Relaxed point defects in TaAsO5 (Ama2)

Each is one defect in a periodic cell, named by the atoms that it adds and removes. Nearby atoms may have rearranged, and its site needn't be the most stable one. Unless it was free, the lattice is the bulk crystal's, which may come from another functional.

One O vacancy (As16O79Ta16), relaxed in r2SCAN:
111
Lattice="0 0 -10.5564 0 -9.5182 5.2782 -16.967 0 10.5564" pbc="T T T"
O -0.02 -4.753 -7.451
O -1.732 -0.514 -6.849
O -2.309 -3.051 -5.758
As -2.636 -4.664 -5.483
Ta -1.011 -1.556 -5.26
O -4.229 -4.739 -4.784
O -8.484 -0.016 -4.753
O -1.695 -5.314 -4.276
O -5.871 -0.837 -4.165
O -2.601 -0.821 -4.162
O -8.108 -2.548 -3.776
O -0.373 -2.535 -3.767
O -2.274 -7.815 -3.154
As -2.638 -9.406 -2.807
As -11.103 -0.129 -2.817
Ta -0.985 -6.311 -2.648
Ta -9.475 -3.228 -2.63
O -4.241 -9.445 -2.147
O -8.48 -4.77 -2.106
O -0.008 -4.758 -2.122
O -12.701 -0.094 -2.127
O -2.628 -5.555 -1.622
O -6.744 -0.506 -1.558
O -1.699 -0.444 -1.569
O -5.879 -5.608 -1.543
O -0.368 -7.297 -1.165
O -8.11 -7.307 -1.146
O -8.859 -2.226 -1.144
O -2.306 -2.994 -0.587
O -6.222 -3.059 -0.538
As -2.679 -4.584 -0.276
As -11.12 -4.881 -0.17
As -5.871 -4.649 -0.185
Ta -9.478 -7.991 -0.005
Ta -7.493 -1.548 0.005
Ta -0.99 -1.529 0.009
O -4.245 -4.657 0.446
O -12.726 -4.829 0.493
O -8.485 -0.006 0.536
O -1.746 -5.204 0.959
O -6.742 -5.268 1.077
O -10.215 -4.258 1.072
O -5.872 -0.851 1.103
O -2.6 -0.818 1.091
O -8.848 -6.997 1.489
O -8.103 -2.549 1.493
O -0.38 -2.52 1.487
O -6.199 -7.814 2.136
O -2.313 -7.777 2.097
O -10.728 -1.702 2.132
O -14.75 -1.663 2.222
As -5.836 -9.403 2.478
As -2.631 -9.368 2.468
Ta -1.026 -6.199 2.481
As -11.162 -0.124 2.488
Ta -15.928 -3.151 2.634
Ta -9.477 -3.21 2.643
Ta -7.503 -6.314 2.654
O -4.232 -9.448 3.147
O -12.747 -0.13 3.117
O -8.492 -4.77 3.163
O -10.204 -9.031 3.71
O -5.883 -5.602 3.741
O -2.632 -5.552 3.67
O -14.385 -4.022 3.72
O -11.092 -3.926 3.742
O -6.739 -0.517 3.718
O -8.132 -7.301 4.14
O -0.475 -7.258 4.096
O -8.831 -2.243 4.14
O -16.629 -2.271 4.158
O -10.778 -6.478 4.765
O -6.178 -3.062 4.787
O -14.655 -6.535 4.868
As -14.327 -4.904 5.125
As -11.116 -4.881 5.102
As -5.835 -4.661 5.11
Ta -16.141 -7.891 5.155
Ta -9.494 -7.991 5.297
Ta -7.476 -1.556 5.295
O -16.934 -9.502 5.798
O -12.724 -4.838 5.775
O -16.96 -0.013 5.793
O -15.236 -4.248 6.345
O -11.105 -8.699 6.383
O -6.748 -5.278 6.352
O -10.214 -4.268 6.351
O -16.563 -7.002 6.774
O -8.864 -6.989 6.777
O -6.21 -7.826 7.398
O -14.71 -1.674 7.435
O -10.759 -1.721 7.394
As -14.366 -9.484 7.565
As -5.848 -9.416 7.744
As -14.313 -0.099 7.8
Ta -7.492 -6.316 7.918
Ta -15.974 -3.213 7.93
O -15.164 -9.013 9.031
O -10.217 -9.01 8.984
O -14.361 -3.933 9.008
O -11.089 -3.936 9.017
O -16.598 -2.225 9.421
O -14.689 -6.462 10.047
O -10.765 -6.474 10.048
As -14.33 -4.872 10.384
Ta -15.942 -8.024 10.503
O -15.237 -4.227 11.611
O -11.094 -8.692 11.659
O -14.39 -8.617 11.759
O -16.641 -6.981 12.012
O -15.134 -9.028 14.411
